Relaxed structures: Bi2Te2Se on BiBrTe

In the stack, the two sheets are strained by up to about 3% to share a cell.

The stack (Bi21Br7Se7Te21), relaxed in r2SCAN+rVV10:
56
Lattice="11.3344 0 0 5.6672 9.8158 0 0 0 28.4762" pbc="T T F"
Br 4.856 0.935 6.999
Br 12.143 2.337 7.001
Br 8.098 3.738 6.999
Br 4.049 5.143 7
Br 11.334 6.544 7.001
Br 7.287 7.947 7.001
Br 14.572 9.347 7
Bi 11.334 0.001 8.82
Bi 7.286 1.403 8.829
Bi 3.239 2.806 8.828
Bi 10.525 4.208 8.829
Bi 6.476 5.607 8.826
Bi 13.762 7.01 8.828
Bi 9.718 8.413 8.826
Te 2.425 0.477 10.569
Te 9.706 1.865 10.579
Te 5.669 3.272 10.59
Te 12.951 4.674 10.589
Te 8.911 6.081 10.583
Te 4.864 7.471 10.568
Te 12.145 8.881 10.588
Te 6.789 1.107 14.218
Te 10.844 2.513 14.228
Te 3.548 3.909 14.219
Te 7.589 5.309 14.224
Te 11.643 6.712 14.217
Te 15.685 8.125 14.239
Te 8.41 9.507 14.238
Bi 0.309 0.171 16
Bi 4.36 1.574 15.992
Bi 8.404 2.974 15.991
Bi 12.454 4.377 15.989
Bi 5.168 5.776 15.994
Bi 9.217 7.181 15.993
Bi 13.263 8.585 15.992
Se 9.216 0.638 17.85
Se 5.977 3.442 17.848
Se 1.93 2.038 17.851
Se 10.026 4.842 17.853
Se 14.074 6.248 17.854
Se 6.785 7.65 17.85
Se 10.833 9.052 17.852
Bi 6.787 1.104 19.72
Bi 10.835 2.509 19.718
Bi 3.547 3.91 19.719
Bi 7.598 5.312 19.719
Bi 11.644 6.713 19.717
Bi 15.692 8.115 19.718
Bi 8.406 9.518 19.718
Te 0.31 0.17 21.478
Te 4.358 1.572 21.477
Te 8.406 2.975 21.478
Te 12.454 4.377 21.478
Te 5.168 5.779 21.478
Te 9.215 7.181 21.478
Te 13.263 8.584 21.478
